Relaxed structures from a DFT study of SiN adsorbed on Si-terminated PtSi(011) (axes b < a < c)

They can include metastable forms and reference structures, such as a clean host or a free molecule. Learned potentials proposed many of the starting structures, and made any amorphous part.

A slab (NPt48Si49), relaxed in rev-vdW-DF2 with the first 48 atoms held:
98
Lattice="13.2958 0 0 -5.9615 11.8844 0 0 0 25" pbc="T T F"
Si 6.135 1.099 6
Si 12.101 1.52 6
Si 1.321 4.07 6
Si 7.286 4.491 6
Si -3.494 7.041 6
Si 2.472 7.462 6
Si 4.988 10.012 6
Si -2.342 10.433 6
Pt 3.877 0.831 6.859
Pt 8.06 2.352 6.859
Pt -0.938 3.802 6.859
Pt 3.245 5.323 6.859
Pt 7.544 6.773 6.859
Pt -1.569 8.294 6.859
Pt 2.729 9.744 6.859
Pt 6.912 11.265 6.859
Pt 10.164 0.376 7.21
Pt 1.167 1.826 7.21
Pt 5.35 3.347 7.21
Pt 9.648 4.797 7.21
Pt 0.535 6.318 7.21
Pt 4.834 7.768 7.21
Pt -4.279 9.289 7.21
Pt 0.019 10.739 7.21
Si 7.906 0.108 8.069
Si 10.422 2.658 8.069
Si 3.091 3.079 8.069
Si 5.607 5.629 8.069
Si -1.723 6.051 8.069
Si 0.793 8.601 8.069
Si 6.758 9.022 8.069
Si -4.021 11.572 8.069
Si 4.608 0.151 9.099
Si 7.124 2.701 9.099
Si -0.206 3.122 9.099
Si 2.31 5.672 9.099
Si 8.275 6.093 9.099
Si -2.505 8.643 9.099
Si 3.461 9.065 9.099
Si 5.977 11.615 9.099
Pt 0.567 0.984 9.958
Pt 4.866 2.433 9.958
Pt 9.049 3.955 9.958
Pt 0.051 5.405 9.958
Pt 4.234 6.926 9.958
Pt 8.533 8.376 9.958
Pt -0.58 9.897 9.958
Pt 3.719 11.347 9.958
Pt 6.956 0.47 10.257
Pt 11.174 1.978 10.266
Pt 2.144 3.435 10.269
Pt 6.355 4.944 10.275
Pt -2.685 6.415 10.254
Pt 1.551 7.913 10.291
Pt 5.801 9.386 10.254
Pt -3.273 10.889 10.273
Si 8.937 1.647 11.123
Si -1.976 4.28 11.125
Si 4.115 4.624 11.118
Si 6.496 7.25 11.128
Si -0.684 7.568 11.095
Si 1.726 10.216 11.12
Si 7.78 10.568 11.115
Si 2.849 1.289 11.206
Si -1.626 10.148 12.225
Si -0.441 1.247 12.281
Si 5.508 1.71 12.26
Si 8.024 4.226 12.294
Si 0.691 4.641 12.293
Si 3.196 7.217 12.284
Si 9.18 7.596 12.285
Si 4.359 10.58 12.296
Pt 10.522 1.008 13.04
Pt 10.007 5.415 13.034
Pt 5.184 8.401 13.04
Pt -3.939 9.91 13.011
Pt 0.354 11.442 13.008
Pt 1.538 2.457 13.069
Pt 5.689 3.992 13.057
Pt 0.874 6.933 13.137
Pt -1.796 7.841 13.142
Pt 7.824 1.949 13.198
Pt -1.252 3.409 13.206
Pt 2.983 4.941 13.187
Pt 7.218 6.392 13.216
Pt 2.389 9.386 13.248
Pt 6.665 10.842 13.193
Pt 3.537 0.447 13.452
Si 7.471 8.69 14.142
Si 1.199 0.221 14.236
Si 3.787 2.845 14.177
Si 9.767 3.165 14.175
Si -1.032 5.688 14.17
Si 4.931 6.171 14.192
Si 0.164 9.039 14.212
Si 2.664 11.666 14.155
Si -1.001 11.205 15.072
N -0.609 9.667 15.59

A slab (NPt48Si49), relaxed in rev-vdW-DF2 with the first 48 atoms held:
98
Lattice="13.2958 0 0 -5.9615 11.8844 0 0 0 25" pbc="T T F"
Si 6.135 1.099 6
Si 12.101 1.52 6
Si 1.321 4.07 6
Si 7.286 4.491 6
Si -3.494 7.041 6
Si 2.472 7.462 6
Si 4.988 10.012 6
Si -2.342 10.433 6
Pt 3.877 0.831 6.859
Pt 8.06 2.352 6.859
Pt -0.938 3.802 6.859
Pt 3.245 5.323 6.859
Pt 7.544 6.773 6.859
Pt -1.569 8.294 6.859
Pt 2.729 9.744 6.859
Pt 6.912 11.265 6.859
Pt 10.164 0.376 7.21
Pt 1.167 1.826 7.21
Pt 5.35 3.347 7.21
Pt 9.648 4.797 7.21
Pt 0.535 6.318 7.21
Pt 4.834 7.768 7.21
Pt -4.279 9.289 7.21
Pt 0.019 10.739 7.21
Si 7.906 0.108 8.069
Si 10.422 2.658 8.069
Si 3.091 3.079 8.069
Si 5.607 5.629 8.069
Si -1.723 6.051 8.069
Si 0.793 8.601 8.069
Si 6.758 9.022 8.069
Si -4.021 11.572 8.069
Si 4.608 0.151 9.099
Si 7.124 2.701 9.099
Si -0.206 3.122 9.099
Si 2.31 5.672 9.099
Si 8.275 6.093 9.099
Si -2.505 8.643 9.099
Si 3.461 9.065 9.099
Si 5.977 11.615 9.099
Pt 0.567 0.984 9.958
Pt 4.866 2.433 9.958
Pt 9.049 3.955 9.958
Pt 0.051 5.405 9.958
Pt 4.234 6.926 9.958
Pt 8.533 8.376 9.958
Pt -0.58 9.897 9.958
Pt 3.719 11.347 9.958
Pt 6.95 0.477 10.271
Pt 11.185 1.969 10.273
Pt 2.137 3.445 10.265
Pt 6.36 4.942 10.263
Pt -2.676 6.414 10.258
Pt 1.546 7.915 10.263
Pt 5.802 9.388 10.263
Pt -3.271 10.884 10.268
Si 2.835 1.303 11.12
Si 8.948 1.641 11.118
Si -1.96 4.274 11.123
Si 4.129 4.613 11.117
Si 6.51 7.244 11.121
Si -0.686 7.583 11.121
Si 1.697 10.218 11.122
Si 7.79 10.554 11.12
Si -0.463 1.239 12.284
Si 5.502 1.63 12.274
Si 8.043 4.186 12.283
Si 0.724 4.631 12.286
Si 3.236 7.17 12.291
Si 9.197 7.578 12.288
Si -1.608 10.124 12.287
Si 4.374 10.574 12.291
Pt 1.523 2.432 13.044
Pt 10.029 5.372 13.038
Pt 0.914 6.938 13.049
Pt 5.212 8.38 13.038
Pt -3.93 9.896 13.045
Pt 0.362 11.313 13.03
Pt 10.498 1.012 13.074
Pt 5.722 3.947 13.054
Pt 3.554 0.421 13.199
Pt 7.769 1.873 13.199
Pt -1.215 3.425 13.23
Pt 3.025 4.867 13.196
Pt 7.244 6.366 13.2
Pt -1.807 7.83 13.196
Pt 2.425 9.344 13.201
Pt 6.67 10.836 13.194
Si 7.469 8.665 14.15
Si 2.663 11.623 14.149
Si 1.274 0.179 14.168
Si 3.791 2.707 14.158
Si 9.855 3.152 14.198
Si -0.984 5.703 14.162
Si 4.964 6.114 14.164
Si 0.137 9.079 14.166
N 9.16 3.25 15.726
Si 7.583 2.773 15.766

A slab (NPt48Si49), relaxed in rev-vdW-DF2 with the first 48 atoms held:
98
Lattice="13.2958 0 0 -5.9615 11.8844 0 0 0 25" pbc="T T F"
Si 6.135 1.099 6
Si 12.101 1.52 6
Si 1.321 4.07 6
Si 7.286 4.491 6
Si -3.494 7.041 6
Si 2.472 7.462 6
Si 4.988 10.012 6
Si -2.342 10.433 6
Pt 3.877 0.831 6.859
Pt 8.06 2.352 6.859
Pt -0.938 3.802 6.859
Pt 3.245 5.323 6.859
Pt 7.544 6.773 6.859
Pt -1.569 8.294 6.859
Pt 2.729 9.744 6.859
Pt 6.912 11.265 6.859
Pt 10.164 0.376 7.21
Pt 1.167 1.826 7.21
Pt 5.35 3.347 7.21
Pt 9.648 4.797 7.21
Pt 0.535 6.318 7.21
Pt 4.834 7.768 7.21
Pt -4.279 9.289 7.21
Pt 0.019 10.739 7.21
Si 7.906 0.108 8.069
Si 10.422 2.658 8.069
Si 3.091 3.079 8.069
Si 5.607 5.629 8.069
Si -1.723 6.051 8.069
Si 0.793 8.601 8.069
Si 6.758 9.022 8.069
Si -4.021 11.572 8.069
Si 4.608 0.151 9.099
Si 7.124 2.701 9.099
Si -0.206 3.122 9.099
Si 2.31 5.672 9.099
Si 8.275 6.093 9.099
Si -2.505 8.643 9.099
Si 3.461 9.065 9.099
Si 5.977 11.615 9.099
Pt 0.567 0.984 9.958
Pt 4.866 2.433 9.958
Pt 9.049 3.955 9.958
Pt 0.051 5.405 9.958
Pt 4.234 6.926 9.958
Pt 8.533 8.376 9.958
Pt -0.58 9.897 9.958
Pt 3.719 11.347 9.958
Pt 6.948 0.47 10.26
Pt 11.183 1.964 10.272
Pt 2.136 3.444 10.265
Pt 6.358 4.942 10.261
Pt -2.678 6.417 10.261
Pt 1.546 7.913 10.264
Pt 5.803 9.388 10.264
Pt -3.271 10.884 10.267
Si 2.839 1.303 11.12
Si 8.943 1.634 11.092
Si -1.959 4.274 11.111
Si 4.127 4.612 11.119
Si 6.508 7.245 11.122
Si -0.686 7.584 11.12
Si 1.697 10.215 11.121
Si 7.791 10.555 11.122
Si -0.461 1.235 12.288
Si 5.514 1.647 12.281
Si 8.029 4.204 12.289
Si 0.718 4.627 12.285
Si 3.231 7.17 12.29
Si 9.193 7.588 12.287
Si -1.597 10.139 12.288
Si 4.37 10.566 12.294
Pt 1.524 2.431 13.043
Pt 10.021 5.385 13.035
Pt 0.906 6.933 13.049
Pt 5.207 8.379 13.045
Pt -3.924 9.901 13.045
Pt 0.38 11.344 13.034
Pt 10.508 0.987 13.096
Pt 5.716 3.952 13.051
Pt 3.561 0.429 13.201
Pt 7.833 1.899 13.163
Pt -1.233 3.417 13.211
Pt 3.017 4.871 13.196
Pt 7.237 6.374 13.205
Pt -1.805 7.841 13.195
Pt 2.417 9.34 13.204
Pt 6.672 10.833 13.199
Si 9.79 3.145 14.129
Si 2.649 11.625 14.146
Si 1.28 0.18 14.167
Si 3.8 2.717 14.162
Si -0.995 5.696 14.15
Si 4.956 6.114 14.169
Si 7.473 8.672 14.157
Si 0.137 9.086 14.169
N 9.43 3.322 15.774
Si 8.995 3.53 17.285

A slab (NPt48Si49), relaxed in rev-vdW-DF2 with the first 48 atoms held:
98
Lattice="13.2958 0 0 -5.9615 11.8844 0 0 0 25" pbc="T T F"
Si 6.135 1.099 6
Si 12.101 1.52 6
Si 1.321 4.07 6
Si 7.286 4.491 6
Si -3.494 7.041 6
Si 2.472 7.462 6
Si 4.988 10.012 6
Si -2.342 10.433 6
Pt 3.877 0.831 6.859
Pt 8.06 2.352 6.859
Pt -0.938 3.802 6.859
Pt 3.245 5.323 6.859
Pt 7.544 6.773 6.859
Pt -1.569 8.294 6.859
Pt 2.729 9.744 6.859
Pt 6.912 11.265 6.859
Pt 10.164 0.376 7.21
Pt 1.167 1.826 7.21
Pt 5.35 3.347 7.21
Pt 9.648 4.797 7.21
Pt 0.535 6.318 7.21
Pt 4.834 7.768 7.21
Pt -4.279 9.289 7.21
Pt 0.019 10.739 7.21
Si 7.906 0.108 8.069
Si 10.422 2.658 8.069
Si 3.091 3.079 8.069
Si 5.607 5.629 8.069
Si -1.723 6.051 8.069
Si 0.793 8.601 8.069
Si 6.758 9.022 8.069
Si -4.021 11.572 8.069
Si 4.608 0.151 9.099
Si 7.124 2.701 9.099
Si -0.206 3.122 9.099
Si 2.31 5.672 9.099
Si 8.275 6.093 9.099
Si -2.505 8.643 9.099
Si 3.461 9.065 9.099
Si 5.977 11.615 9.099
Pt 0.567 0.984 9.958
Pt 4.866 2.433 9.958
Pt 9.049 3.955 9.958
Pt 0.051 5.405 9.958
Pt 4.234 6.926 9.958
Pt 8.533 8.376 9.958
Pt -0.58 9.897 9.958
Pt 3.719 11.347 9.958
Pt 6.959 0.464 10.269
Pt 11.169 1.973 10.276
Pt 2.129 3.444 10.253
Pt 6.366 4.942 10.291
Pt -2.68 6.415 10.253
Pt 1.541 7.918 10.273
Pt 5.809 9.383 10.257
Pt -3.269 10.892 10.267
Si 2.838 1.31 11.125
Si 8.93 1.653 11.119
Si -1.985 4.279 11.127
Si 4.13 4.597 11.095
Si 6.541 7.245 11.119
Si -0.702 7.597 11.116
Si 7.79 10.561 11.123
Si 1.702 10.203 11.206
Si 3.188 7.178 12.224
Si -0.458 1.257 12.295
Si 5.505 1.672 12.294
Si 8.01 4.247 12.284
Si 0.699 4.627 12.285
Si 9.173 7.61 12.297
Si -1.588 10.161 12.281
Si 4.361 10.625 12.26
Pt 1.526 2.446 13.032
Pt 9.999 5.431 13.039
Pt 0.876 6.941 13.012
Pt 5.167 8.471 13.007
Pt -3.92 9.922 13.04
Pt 10.504 1.022 13.058
Pt 5.69 3.963 13.142
Pt 3.019 4.871 13.143
Pt 0.39 11.371 13.068
Pt 3.563 0.44 13.205
Pt 7.798 1.971 13.188
Pt -1.263 3.423 13.216
Pt 7.204 6.417 13.249
Pt -1.816 7.872 13.194
Pt 6.677 10.864 13.198
Pt 2.391 9.363 13.454
Si -1.01 5.721 14.142
Si 1.287 0.195 14.176
Si 3.782 2.718 14.171
Si 9.746 3.201 14.193
Si 4.975 6.072 14.209
Si 7.477 8.697 14.156
Si 0.051 9.137 14.236
Si 2.64 11.76 14.177
Si 3.812 8.237 15.072
N 4.208 6.701 15.591

A slab (NPt48Si49), relaxed in rev-vdW-DF2 with the first 48 atoms held:
98
Lattice="13.2958 0 0 -5.9615 11.8844 0 0 0 25" pbc="T T F"
Si 6.135 1.099 6
Si 12.101 1.52 6
Si 1.321 4.07 6
Si 7.286 4.491 6
Si -3.494 7.041 6
Si 2.472 7.462 6
Si 4.988 10.012 6
Si -2.342 10.433 6
Pt 3.877 0.831 6.859
Pt 8.06 2.352 6.859
Pt -0.938 3.802 6.859
Pt 3.245 5.323 6.859
Pt 7.544 6.773 6.859
Pt -1.569 8.294 6.859
Pt 2.729 9.744 6.859
Pt 6.912 11.265 6.859
Pt 10.164 0.376 7.21
Pt 1.167 1.826 7.21
Pt 5.35 3.347 7.21
Pt 9.648 4.797 7.21
Pt 0.535 6.318 7.21
Pt 4.834 7.768 7.21
Pt -4.279 9.289 7.21
Pt 0.019 10.739 7.21
Si 7.906 0.108 8.069
Si 10.422 2.658 8.069
Si 3.091 3.079 8.069
Si 5.607 5.629 8.069
Si -1.723 6.051 8.069
Si 0.793 8.601 8.069
Si 6.758 9.022 8.069
Si -4.021 11.572 8.069
Si 4.608 0.151 9.099
Si 7.124 2.701 9.099
Si -0.206 3.122 9.099
Si 2.31 5.672 9.099
Si 8.275 6.093 9.099
Si -2.505 8.643 9.099
Si 3.461 9.065 9.099
Si 5.977 11.615 9.099
Pt 0.567 0.984 9.958
Pt 4.866 2.433 9.958
Pt 9.049 3.955 9.958
Pt 0.051 5.405 9.958
Pt 4.234 6.926 9.958
Pt 8.533 8.376 9.958
Pt -0.58 9.897 9.958
Pt 3.719 11.347 9.958
Pt 6.944 0.473 10.253
Pt 11.18 1.971 10.291
Pt 2.134 3.444 10.254
Pt 6.355 4.947 10.273
Pt -2.672 6.412 10.257
Pt 1.545 7.92 10.266
Pt 5.812 9.377 10.269
Pt -3.274 10.886 10.276
Si 2.829 1.308 11.128
Si 8.944 1.626 11.095
Si -1.941 4.274 11.12
Si 4.113 4.626 11.115
Si -0.692 7.59 11.123
Si 1.691 10.223 11.125
Si 7.782 10.567 11.118
Si 6.516 7.232 11.206
Si 8.003 4.207 12.224
Si -0.472 1.276 12.284
Si 5.513 1.654 12.285
Si 0.692 4.639 12.296
Si 3.227 7.19 12.281
Si 9.175 7.653 12.26
Si -1.605 10.17 12.295
Si 4.358 10.584 12.293
Pt 1.517 2.46 13.04
Pt 5.69 3.968 13.011
Pt 9.982 5.5 13.007
Pt 0.894 6.951 13.041
Pt 0.378 11.359 13.033
Pt 10.503 0.992 13.138
Pt 7.833 1.9 13.143
Pt 5.205 8.4 13.069
Pt -3.94 9.935 13.058
Pt 3.55 0.451 13.216
Pt -1.278 3.445 13.249
Pt 2.999 4.901 13.193
Pt -1.804 7.892 13.198
Pt 2.415 9.352 13.206
Pt 6.651 10.885 13.188
Pt 7.204 6.391 13.453
Si 3.804 2.749 14.141
Si 1.265 0.23 14.192
Si 9.792 3.099 14.213
Si -1.004 5.725 14.156
Si 4.865 6.166 14.237
Si 7.453 8.789 14.177
Si 0.139 9.109 14.176
Si 2.635 11.631 14.17
Si 8.627 5.264 15.069
N 9.019 3.727 15.591
